Relaxed surfaces of FeGa4 (Im-3m)

Miller indices refer to the conventional cell with roughly a = 5.5 Å. A slab's termination, or an adsorbate's site, needn't be the most stable one. Unless it was free, the lattice is the bulk crystal's, which may come from another functional.

A (110) slab (6 Fe and 24 Ga atoms, net moment 7.3 μB), relaxed in r2SCAN with the first 10 atoms held:
30
Lattice="4.8006 0 0 -1.6002 9.0522 0 0 0 23.9393" pbc="T T F"
Ga 2.4 0 10.99
Ga 0.8 2.263 10.99
Fe 3.2 2.263 10.99
Ga -0.8 4.526 10.99
Fe 0 6.789 10.99
Ga 2.4 6.789 10.99
Ga 4.001 1.132 12.95
Ga 2.4 3.395 12.95
Ga 0.8 5.658 12.95
Ga -0.8 7.921 12.95
Ga 2.4 0 6.916
Ga 0.803 2.263 6.911
Ga -0.8 4.526 6.919
Ga 2.398 6.789 6.911
Fe 0 0 7.184
Fe 1.6 4.526 7.19
Ga 3.994 1.146 9.016
Ga 2.413 3.374 9.012
Ga 0.788 5.678 9.012
Ga -0.793 7.906 9.016
Ga 2.4 0 14.804
Ga -0.8 4.526 14.831
Fe 1.6 4.526 14.817
Fe 0 0 14.903
Ga 1.004 2.237 15.095
Ga 2.197 6.815 15.095
Ga 3.561 1.704 16.381
Ga -0.361 7.348 16.381
Ga 2.765 4.038 17.178
Ga 0.436 5.014 17.178
